Relaxed surfaces of Zr6P2N (C2/m)

Miller indices refer to the conventional cell with roughly a = 10.9 Å, b = 3.5 Å, c = 8.5 Å, beta = 91.1°. A slab's termination, or an adsorbate's site, needn't be the most stable one. Unless it was free, the lattice is the bulk crystal's, which may come from another functional.

A (101) slab (4 N, 8 P and 24 Zr atoms), relaxed in r2SCAN:
36
Lattice="3.5023 0 0 0 13.9106 0 0 0 27.3985" pbc="T T F"
Zr 1.751 4.389 7.606
Zr 0 7.061 7.608
Zr 0 10.641 8.284
N 0 5.17 8.748
P 1.751 1.907 8.809
P 1.751 8.686 8.803
Zr 0 13.813 9.195
Zr 1.751 6.153 9.98
Zr 0 3.416 10.119
Zr 1.751 11.439 10.723
Zr 0 8.695 10.856
Zr 1.751 1.063 11.463
N 1.751 9.604 12.04
P 0 13.053 12.028
P 0 6.078 12.058
Zr 1.751 4.144 12.637
Zr 1.751 7.739 13.307
Zr 0 10.499 13.275
Zr 0 1.849 14.092
Zr 1.751 13 14.124
Zr 0 5.444 14.761
P 1.751 3.51 15.34
P 1.751 10.446 15.37
N 0 13.895 15.358
Zr 0 8.525 15.936
Zr 1.751 0.894 16.543
Zr 0 12.06 16.676
Zr 1.751 6.172 17.28
Zr 0 3.436 17.419
Zr 1.751 9.686 18.203
P 0 0.902 18.596
P 0 7.681 18.589
N 1.751 4.419 18.65
Zr 1.751 12.858 19.114
Zr 1.751 2.528 19.79
Zr 0 5.2 19.793

A (203) slab (10 N, 20 P and 60 Zr atoms), relaxed in r2SCAN:
90
Lattice="7.0045 0 0 -1.7511 18.5295 0 0 0 27.3981" pbc="T T F"
N 0 0.077 7.731
P 0.047 14.985 8.238
P 3.455 14.986 8.237
Zr 1.633 1.052 8.496
Zr 5.372 1.052 8.496
Zr 1.747 9.99 8.549
Zr 5.258 9.999 8.547
Zr 1.75 6.572 8.555
Zr 5.255 6.572 8.553
Zr 5.253 16.782 8.68
Zr 3.503 3.808 8.942
Zr 1.751 13.207 8.949
Zr 5.254 13.24 8.928
Zr 0 3.804 8.951
Zr 1.751 16.812 9.186
P -0.001 8.282 9.539
P 3.504 8.289 9.539
N 1.751 4.886 9.944
N 5.254 4.887 9.944
P 3.502 1.349 10.473
P 0 1.534 10.584
Zr 0.004 11.194 10.841
Zr 3.498 11.19 10.835
Zr -0.042 14.887 10.943
Zr 3.543 14.886 10.942
Zr 3.503 5.955 11.035
Zr 0 5.962 11.05
Zr -0.075 18.122 11.421
Zr 3.577 18.122 11.421
Zr 1.772 3.259 11.488
Zr 5.233 3.258 11.488
Zr 1.743 8.57 11.532
Zr 5.262 8.57 11.531
P 5.252 13.021 11.795
P 1.752 13.068 11.799
N 0 9.68 12.53
N 3.503 9.693 12.52
P 1.745 6.206 13.137
P 5.26 6.206 13.137
Zr 1.751 16.15 13.287
Zr 0 1.29 13.382
Zr 3.502 1.268 13.351
Zr 5.253 16.159 13.383
Zr 1.749 10.796 13.532
Zr 5.255 10.792 13.533
Zr 0.002 13.412 13.866
Zr 3.5 13.417 13.865
Zr 0 4.411 14.048
Zr 3.502 4.389 14.016
Zr 3.502 8.05 14.015
Zr 0 8.059 14.111
P 0.006 18.002 14.261
P 3.496 18.003 14.261
N 1.751 14.528 14.868
N 5.253 14.516 14.878
P -0.001 11.141 15.599
P 3.503 11.188 15.603
Zr 1.731 2.42 15.91
Zr 5.274 2.421 15.91
Zr 0.008 15.639 15.866
Zr 3.494 15.639 15.867
Zr 1.826 6.087 15.977
Zr 5.179 6.087 15.977
Zr 1.751 18.247 16.348
Zr 5.253 18.254 16.363
Zr 1.793 9.321 16.455
Zr 5.213 9.323 16.456
Zr 1.747 13.014 16.557
Zr 5.258 13.018 16.563
P 3.502 4.145 16.814
P 0 4.33 16.925
N 1.751 0.793 17.454
N 5.253 0.792 17.454
P 1.752 15.927 17.859
P 5.252 15.919 17.859
Zr 0 7.397 18.213
Zr 3.502 1.875 18.447
Zr 0 11.002 18.45
Zr -0.001 1.871 18.456
Zr 3.502 10.969 18.47
Zr 3.502 7.426 18.718
Zr 0.005 14.219 18.849
Zr 0.001 17.636 18.843
Zr 3.5 17.637 18.845
Zr 1.87 4.627 18.902
Zr 5.134 4.627 18.902
Zr 3.497 14.209 18.851
P 1.705 9.223 19.16
P 5.3 9.223 19.161
N 3.502 5.602 19.668

A (20-5) slab (7 N, 14 P and 42 Zr atoms), relaxed in r2SCAN with the first 27 atoms held:
63
Lattice="3.5023 0 0 1.7511 28.3145 0 0 0 27.6909" pbc="T T F"
Zr 1.751 17.877 11.457
Zr 3.502 2.407 11.863
P 3.502 15.912 12.077
Zr 3.502 9.06 12.437
Zr 3.502 20.439 12.368
Zr 3.502 6.033 12.506
N 1.751 7.546 12.471
Zr 1.751 22.968 12.575
P 1.751 27.495 12.866
Zr 3.502 12.685 13.08
Zr 3.502 25.53 13.486
P 1.751 10.72 13.7
Zr 1.751 15.247 13.991
Zr 1.751 0.841 14.128
N 3.502 2.354 14.094
Zr 1.751 3.868 14.06
Zr 3.502 17.776 14.198
P 3.502 22.303 14.488
Zr 1.751 7.493 14.703
Zr 1.751 20.338 15.108
P 3.502 5.528 15.323
Zr 3.502 10.055 15.614
N 3.502 25.477 15.717
Zr 1.751 26.99 15.683
Zr 1.751 12.584 15.82
Zr 1.751 23.963 15.751
P 1.751 17.111 16.111
Zr 3.502 7.714 7.644
Zr 1.751 10.138 7.772
P 1.751 14.695 8.221
Zr 3.502 12.823 8.638
N 1.751 18.1 9.141
Zr 3.502 16.44 9.209
Zr 1.751 2.517 9.263
Zr 3.502 5.006 9.326
Zr 3.502 19.459 9.267
P 3.502 9.516 9.673
Zr 3.502 23.043 9.992
Zr 1.751 7.553 10.236
P 1.751 21.096 10.561
N 3.502 12.75 10.821
Zr 1.751 25.65 10.771
Zr 1.751 11.199 10.854
Zr 1.751 14.26 10.871
Zr 3.502 28.2 10.947
P 1.751 4.382 11.255
Zr 3.502 2.241 16.305
P 1.751 0.335 16.824
Zr 3.502 15.13 16.766
Zr 1.751 4.87 17.213
Zr 3.502 18.757 17.29
N 1.751 20.271 17.345
Zr 3.502 7.379 17.376
Zr 3.502 21.865 17.416
P 3.502 11.953 17.62
Zr 3.502 25.381 17.867
Zr 1.751 10.03 18.223
P 1.751 23.561 18.47
Zr 1.751 13.568 18.948
Zr 1.751 16.599 18.99
N 3.502 14.929 19.083
Zr 1.751 20.187 19.467
P 3.502 18.368 19.953

A (401) slab (4 N, 8 P and 24 Zr atoms), relaxed in r2SCAN:
36
Lattice="3.5023 0 0 -1.7511 17.8563 0 0 0 25.7432" pbc="T T F"
Zr 1.751 15.861 7.776
P 0 9.427 8.706
Zr 1.751 11.275 8.849
N 0 16.117 9.02
Zr 0 3.229 9.081
Zr 1.751 0.515 9.183
Zr 0 13.879 9.377
P 1.751 5.154 9.71
Zr 1.751 7.927 9.935
Zr 1.751 16.231 10.62
P 0 1.203 11.032
Zr 0 10.27 11.434
N 0 7.959 11.462
Zr 1.751 3.104 11.577
Zr 0 5.757 11.609
Zr 1.751 13.049 11.647
P 0 14.994 12.287
Zr 0 17.822 12.772
Zr 1.751 8.081 12.971
P 1.751 10.909 13.457
Zr 0 2.29 14.134
Zr 0 12.854 14.096
Zr 1.751 4.943 14.166
N 0 0.088 14.281
Zr 1.751 15.634 14.309
P 0 6.844 14.711
Zr 0 9.673 15.123
Zr 1.751 0.12 15.808
P 1.751 2.892 16.033
Zr 1.751 12.025 16.366
Zr 1.751 7.532 16.56
Zr 0 4.817 16.662
N 1.751 9.786 16.723
Zr 0 14.629 16.894
P 1.751 16.476 17.037
Zr 0 10.042 17.968

A (201) slab (3 N, 6 P and 18 Zr atoms), relaxed in r2SCAN:
27
Lattice="3.5023 0 0 -1.7511 10.1414 0 0 0 26.948" pbc="T T F"
Zr 1.751 6.675 7.567
Zr 0 1.925 7.758
P 1.751 3.962 7.948
Zr 0 9.375 8.407
N 0 7.085 8.812
Zr 0 5.001 9.658
P 0 0.354 10.027
Zr 1.751 2.361 10.229
Zr 1.751 7.634 10.323
Zr 0 9.745 12.007
P 0 6.805 12.228
Zr 1.751 4.794 12.265
Zr 0 2.173 13.004
N 0 0 13.474
Zr 1.751 7.968 13.944
P 1.751 3.337 14.72
Zr 0 5.347 14.683
Zr 1.751 0.397 14.941
Zr 0 2.508 16.625
Zr 0 7.78 16.719
P 1.751 9.788 16.921
Zr 1.751 5.14 17.29
N 1.751 3.056 18.136
Zr 1.751 0.766 18.541
P 0 6.18 19
Zr 1.751 8.216 19.19
Zr 0 3.466 19.381
